Relaxed crystal structures

MgSiN2 (P-4m2), relaxed in r2SCAN:
{"group": "P-4m2", "cell": {"a": 2.99, "c": 4.688}, "sites": [["Mg", "1a", 0, 0, 0], ["Si", "1c", 0.5, 0.5, 0.5], ["N", "2g", 0, 0.5, 0.2947]]}

GeSiC2 (P-4m2), relaxed in r2SCAN:
{"group": "P-4m2", "cell": {"a": 3.156, "c": 4.456}, "sites": [["Ge", "1a", 0, 0, 0], ["Si", "1c", 0.5, 0.5, 0.5], ["C", "2g", 0, 0.5, 0.2637]]}
